Relaxed surfaces of SiAlCuSe4 (I-4)

Miller indices refer to the conventional cell with roughly a = 5.5 Å, c = 10.6 Å. A slab's termination, or an adsorbate's site, needn't be the most stable one. Unless it was free, the lattice is the bulk crystal's, which may come from another functional.

A (001) slab (6 Al, 6 Cu, 24 Se and 6 Si atoms), relaxed in r2SCAN+rVV10 with the first 24 atoms held:
42
Lattice="5.279 0 0 0 10.558 0 0 0 30.8973" pbc="T T F"
Se 3.826 1.294 11.303
Se 1.453 3.985 11.303
Se 3.826 6.573 11.303
Se 1.453 9.264 11.303
Cu 0 2.639 12.656
Cu 0 7.918 12.656
Se 1.345 1.187 14.008
Se 3.934 4.092 14.008
Se 1.345 6.466 14.008
Se 3.934 9.371 14.008
Si 0 0 15.449
Al 2.639 2.639 15.449
Si 0 5.279 15.449
Al 2.639 7.918 15.449
Se 4.092 1.345 16.889
Se 1.187 3.934 16.889
Se 4.092 6.624 16.889
Se 1.187 9.213 16.889
Cu 2.639 0 18.242
Cu 2.639 5.279 18.242
Se 1.294 1.453 19.594
Se 3.985 3.826 19.594
Se 1.294 6.732 19.594
Se 3.985 9.105 19.594
Cu 2.641 0 8.13
Se 1.157 1.615 8.407
Se 3.896 3.925 8.399
Se 1.384 6.632 8.399
Se 4.122 8.943 8.407
Al 0 5.279 9.833
Al 0 0 9.863
Si 2.683 2.713 9.854
Si 2.595 7.845 9.854
Al 5.235 0.086 21.044
Al 0.044 5.193 21.044
Si 2.639 7.919 21.021
Si 2.639 2.64 21.074
Se 3.904 1.404 22.503
Se 1.375 3.875 22.503
Se 3.682 6.415 22.487
Se 1.597 9.422 22.486
Cu 0.001 7.917 22.768

A (001) slab (8 Al, 8 Cu, 32 Se and 8 Si atoms), relaxed in r2SCAN+rVV10 with the first 18 atoms held:
56
Lattice="5.279 0 0 0 10.558 0 0 0 36.483" pbc="T T F"
Si 0 0 15.449
Al 2.639 2.639 15.449
Si 0 5.279 15.449
Al 2.639 7.918 15.449
Se 4.092 1.345 16.889
Se 1.187 3.934 16.889
Se 4.092 6.624 16.889
Se 1.187 9.213 16.889
Cu 2.639 0 18.242
Cu 2.639 5.279 18.242
Se 1.294 1.453 19.594
Se 3.985 3.826 19.594
Se 1.294 6.732 19.594
Se 3.985 9.105 19.594
Al 0 0 21.034
Si 2.639 2.639 21.034
Al 0 5.279 21.034
Si 2.639 7.918 21.034
Cu 2.64 0 8.14
Se 1.152 1.62 8.409
Se 3.892 3.94 8.413
Se 1.387 6.618 8.413
Se 4.127 8.938 8.409
Al 0 0 9.864
Si 2.66 2.739 9.859
Al 0 5.279 9.856
Si 2.619 7.819 9.859
Se 3.789 1.293 11.28
Se 1.436 3.994 11.34
Se 3.843 6.564 11.34
Se 1.49 9.265 11.28
Cu 5.256 2.617 12.644
Cu 0.023 7.941 12.644
Se 1.34 1.186 14.007
Se 3.933 4.088 14.01
Se 1.346 6.47 14.01
Se 3.939 9.372 14.007
Se 3.824 1.3 22.475
Se 1.448 3.986 22.474
Se 3.831 6.572 22.474
Se 1.455 9.258 22.475
Cu 5.258 2.661 23.839
Cu 0.021 7.897 23.839
Se 1.321 1.177 25.146
Se 3.958 9.38 25.146
Se 3.9 4.104 25.2
Se 1.379 6.454 25.2
Si 0 0 26.644
Al 2.66 2.534 26.617
Si 0 5.279 26.614
Al 2.619 8.024 26.617
Se 4.007 1.228 28.071
Se 1.041 3.769 28.073
Se 4.238 6.788 28.073
Se 1.272 9.33 28.071
Cu 2.64 5.279 28.348
